Relaxed crystal structures

K2Sr2W3O12 (C222), relaxed in r2SCAN:
{"group": "C222", "cell": {"a": 7.586, "b": 13.586, "c": 7.215}, "sites": [["K", "2b", 0, 0.5, 0], ["K", "2d", 0, 0, 0.5], ["Sr", "4k", 0.25, 0.25, 0.312], ["W", "2c", 0.5, 0, 0.5], ["W", "4k", 0.25, 0.25, 0.8315], ["O", "8l", 0.3582, 0.0746, 0.3626], ["O", "8l", 0.4282, 0.2874, 0.6834], ["O", "8l", 0.1973, 0.3458, 0.9861]]}
